Relaxed crystal structures

TlSeO4 (R32), relaxed in HSE06:
{"group": "R32", "cell": {"a": 5.088, "c": 27.678}, "sites": [["Tl", "3a", 0, 0, 0], ["Tl", "3b", 0, 0, 0.5], ["Se", "6c", 0, 0, 0.2386], ["O", "6c", 0, 0, 0.297], ["O", "18f", 0.0154, 0.703, 0.2186]]}

BiTaO4 (Cmc21), relaxed in HSE06:
{"group": "Cmc2_1", "cell": {"a": 3.91, "b": 15.265, "c": 5.636}, "sites": [["Bi", "4a", 0.5, 0.3045, 0.45], ["Ta", "4a", 0, 0.4166, -0.0184], ["O", "4a", 0, 0.319, 0.7431], ["O", "4a", 0, 0.3059, 0.2134], ["O", "4a", 0, 0.4888, 0.2701], ["O", "4a", 0.5, 0.4057, 0.0037]]}

LuTaO4 (Pnc2), relaxed in HSE06:
{"group": "Pnc2", "cell": {"a": 5.259, "b": 4.975, "c": 5.741}, "sites": [["Ta", "2a", 0, 0, 0.178], ["Lu", "2b", 0.5, 0, 0.798], ["O", "4c", 0.1544, 0.2504, 0.3856], ["O", "4c", 0.3026, 0.8046, 0.0971]]}

LuTaO4 (P21212), relaxed in HSE06:
{"group": "P2_12_12", "cell": {"a": 5.274, "b": 4.835, "c": 5.909}, "sites": [["Ta", "2a", 0, 0, 0.9083], ["Lu", "2b", 0, 0.5, 0.4226], ["O", "4c", 0.1841, 0.26, 0.1157], ["O", "4c", 0.1534, 0.2115, 0.6607]]}

BiTaO4 (P21212), relaxed in HSE06:
{"group": "P2_12_12", "cell": {"a": 5.419, "b": 4.83, "c": 6.258}, "sites": [["Ta", "2a", 0, 0, 0.9153], ["Bi", "2b", 0, 0.5, 0.4257], ["O", "4c", 0.1967, 0.2504, 0.0989], ["O", "4c", 0.1401, 0.215, 0.6704]]}

HfSnO4 (Pnc2), relaxed in HSE06:
{"group": "Pnc2", "cell": {"a": 5.218, "b": 4.852, "c": 5.71}, "sites": [["Sn", "2a", 0, 0, 0.178], ["Hf", "2b", 0.5, 0, 0.8268], ["O", "4c", 0.1725, 0.2679, 0.4043], ["O", "4c", 0.3273, 0.7812, 0.1188]]}

PbWO4 (Cmc21), relaxed in HSE06:
{"group": "Cmc2_1", "cell": {"a": 3.845, "b": 14.965, "c": 5.856}, "sites": [["Pb", "4a", 0.5, 0.3208, 0.455], ["W", "4a", 0, 0.4152, -0.0063], ["O", "4a", 0, 0.3361, 0.7651], ["O", "4a", 0, 0.3131, 0.1992], ["O", "4a", 0, 0.4862, 0.3058], ["O", "4a", 0.5, 0.4203, 0.0258]]}

LuTaO4 (Cmc21), relaxed in HSE06:
{"group": "Cmc2_1", "cell": {"a": 3.807, "b": 15.388, "c": 5.362}, "sites": [["Lu", "4a", 0.5, 0.3004, 0.44], ["Ta", "4a", 0, 0.4144, 0.0057], ["O", "4a", 0, 0.3317, 0.7301], ["O", "4a", 0, 0.299, 0.2302], ["O", "4a", 0, 0.4822, 0.3291], ["O", "4a", 0.5, 0.3985, 0.0714]]}

TlTaO4 (Pnc2), relaxed in HSE06:
{"group": "Pnc2", "cell": {"a": 5.397, "b": 4.881, "c": 5.789}, "sites": [["Ta", "2a", 0, 0, 0.178], ["Tl", "2b", 0.5, 0, 0.8023], ["O", "4c", 0.1393, 0.2549, 0.3872], ["O", "4c", 0.3041, 0.8026, 0.105]]}
